Relaxed structures: ZnO/Mg0.375Zn0.625O on ZnO(0001)

Each layer is strained to the substrate's lattice, and an alloy is one quasirandom cell.

A superlattice of the two layers (Mg8O48Zn40), relaxed in r2SCAN:
96
Lattice="6.456 0 0 -3.228 5.5911 0 0 0 31.1925" pbc="T T T"
O 1.619 4.665 0.64
O 0.003 1.873 0.661
O 3.233 1.87 0.657
O -1.608 4.663 0.658
Zn 1.619 0.937 1.283
Zn 4.846 0.932 1.287
Zn 0.011 3.739 1.291
Zn 3.227 3.736 1.286
O 1.615 0.934 3.262
O 4.843 0.934 3.264
O 0.002 3.73 3.267
O 3.229 3.73 3.264
Zn 0.001 1.865 3.893
Zn 3.228 1.866 3.892
Zn -1.614 4.662 3.893
Zn 1.615 4.662 3.894
O -0.002 1.862 5.873
O 3.225 1.863 5.873
O -1.617 4.658 5.873
O 1.612 4.658 5.874
Zn 1.611 0.931 6.506
Zn 4.839 0.931 6.506
Zn -0.003 3.726 6.506
Zn 3.225 3.726 6.506
O 1.609 0.927 8.488
O 4.837 0.928 8.488
O -0.005 3.723 8.488
O 3.223 3.723 8.488
Zn -0.005 1.86 9.122
Zn 3.223 1.859 9.12
Zn -1.619 4.654 9.122
Zn 1.609 4.655 9.121
O -0.007 1.858 11.102
O 3.222 1.857 11.099
O -1.62 4.651 11.102
O 1.607 4.652 11.102
Zn 1.608 0.925 11.728
Zn 4.835 0.924 11.731
Zn -0.006 3.721 11.737
Zn 3.221 3.72 11.732
O 1.608 0.922 13.704
O 4.834 0.921 13.708
O -0.005 3.719 13.719
O 3.22 3.716 13.71
Zn -0.006 1.847 14.339
Zn 3.221 1.852 14.339
Zn -1.626 4.654 14.337
Zn 1.613 4.653 14.344
O 3.22 1.849 16.316
O -0.005 1.865 16.311
O -1.613 4.644 16.312
O 1.597 4.643 16.326
Zn 1.597 0.916 16.94
Zn 4.846 0.923 16.938
Mg -0.013 3.716 16.923
Zn 3.226 3.72 16.934
O 1.609 0.924 18.919
O 4.847 0.914 18.917
O 0.013 3.729 18.878
O 3.218 3.728 18.914
Zn -0.007 1.881 19.539
Zn 3.237 1.862 19.528
Zn -1.603 4.635 19.53
Mg 1.608 4.649 19.518
O 0.004 1.854 21.515
O 3.234 1.864 21.501
O -1.618 4.659 21.503
O 1.637 4.667 21.472
Mg 1.631 0.931 22.078
Mg 4.835 0.93 22.089
Zn 0.02 3.741 22.107
Mg 3.23 3.719 22.093
O 1.602 0.945 24.038
O 4.858 0.946 24.047
O 0.007 3.725 24.089
O 3.227 3.729 24.052
Mg 0.004 1.863 24.682
Zn 3.228 1.854 24.681
Zn -1.617 4.678 24.681
Zn 1.623 4.682 24.696
O 0.003 1.892 26.636
O 3.228 1.866 26.657
O -1.604 4.665 26.657
O 1.606 4.665 26.675
Zn 1.598 0.94 27.279
Zn 4.861 0.949 27.28
Mg -0.004 3.735 27.274
Zn 3.235 3.737 27.273
O 0.024 3.747 29.232
O 1.617 0.94 29.255
O 4.853 0.93 29.257
O 3.225 3.742 29.254
Zn 0.001 1.89 29.876
Zn 3.242 1.875 29.867
Zn -1.6 4.654 29.871
Mg 1.622 4.669 29.871
